Relaxed crystal structures

Ba4Fe3NbO12 (R-3m), relaxed in r2SCAN+U:
{"group": "R-3m", "cell": {"a": 5.765, "c": 28.376}, "sites": [["Ba", "6c", 0, 0, 0.1311], ["Ba", "6c", 0, 0, 0.2829], ["Nb", "3a", 0, 0, 0], ["Fe", "3b", 0, 0, 0.5], ["Fe", "6c", 0, 0, 0.4082], ["O", "18h", 0.4818, 0.5182, 0.1265], ["O", "18h", 0.5032, 0.4968, 0.2933]]}

Ba2FeTiO6 (R-3m), relaxed in r2SCAN+U:
{"group": "R-3m", "cell": {"a": 5.748, "c": 28.175}, "sites": [["Ba", "6c", 0, 0, 0.1294], ["Ba", "6c", 0, 0, 0.2849], ["Fe", "3a", 0, 0, 0], ["Fe", "3b", 0, 0, 0.5], ["Ti", "6c", 0, 0, 0.4058], ["O", "18h", 0.4806, 0.5194, 0.1259], ["O", "18h", 0.4983, 0.5017, 0.2921]]}

Ba2MnFeO6 (R-3m), relaxed in r2SCAN+U:
{"group": "R-3m", "cell": {"a": 5.678, "c": 27.891}, "sites": [["Ba", "6c", 0, 0, 0.1256], ["Ba", "6c", 0, 0, 0.2896], ["Fe", "3a", 0, 0, 0], ["Fe", "3b", 0, 0, 0.5], ["Mn", "6c", 0, 0, 0.4093], ["O", "18h", 0.4796, 0.5204, 0.1248], ["O", "18h", 0.4966, 0.5034, 0.2918]]}

Ba2FeRhO6 (R-3m), relaxed in r2SCAN+U:
{"group": "R-3m", "cell": {"a": 5.742, "c": 28.451}, "sites": [["Ba", "6c", 0, 0, 0.1264], ["Ba", "6c", 0, 0, 0.288], ["Fe", "3a", 0, 0, 0], ["Fe", "3b", 0, 0, 0.5], ["Rh", "6c", 0, 0, 0.4098], ["O", "18h", 0.486, 0.514, 0.1221], ["O", "18h", 0.4995, 0.5005, 0.2935]]}

CaLaFe2O6 (R-3), relaxed in r2SCAN+U:
{"group": "R-3", "cell": {"a": 5.487, "c": 26.404}, "sites": [["Ca", "6c", 0, 0, 0.3732], ["La", "6c", 0, 0, 0.1236], ["Fe", "3a", 0, 0, 0], ["Fe", "3b", 0, 0, 0.5], ["Fe", "6c", 0, 0, 0.2513], ["O", "18f", 0.3225, 0.2292, 0.0408], ["O", "18f", -0.0056, 0.4385, 0.1245]]}

Ba2FeGeO6 (R-3m), relaxed in r2SCAN+U:
{"group": "R-3m", "cell": {"a": 5.698, "c": 27.874}, "sites": [["Ba", "6c", 0, 0, 0.127], ["Ba", "6c", 0, 0, 0.2878], ["Fe", "3a", 0, 0, 0], ["Fe", "3b", 0, 0, 0.5], ["Ge", "6c", 0, 0, 0.4072], ["O", "18h", 0.4792, 0.5208, 0.1246], ["O", "18h", 0.4964, 0.5036, 0.2913]]}

Sr2FeTiO6 (R-3m), relaxed in r2SCAN+U:
{"group": "R-3m", "cell": {"a": 5.495, "c": 26.964}, "sites": [["Sr", "6c", 0, 0, 0.3743], ["Sr", "6c", 0, 0, 0.1239], ["Fe", "3a", 0, 0, 0], ["Fe", "3b", 0, 0, 0.5], ["Ti", "6c", 0, 0, 0.2481], ["O", "18h", 0.8382, 0.1618, 0.0398], ["O", "18h", 0.5021, 0.4979, 0.1234]]}
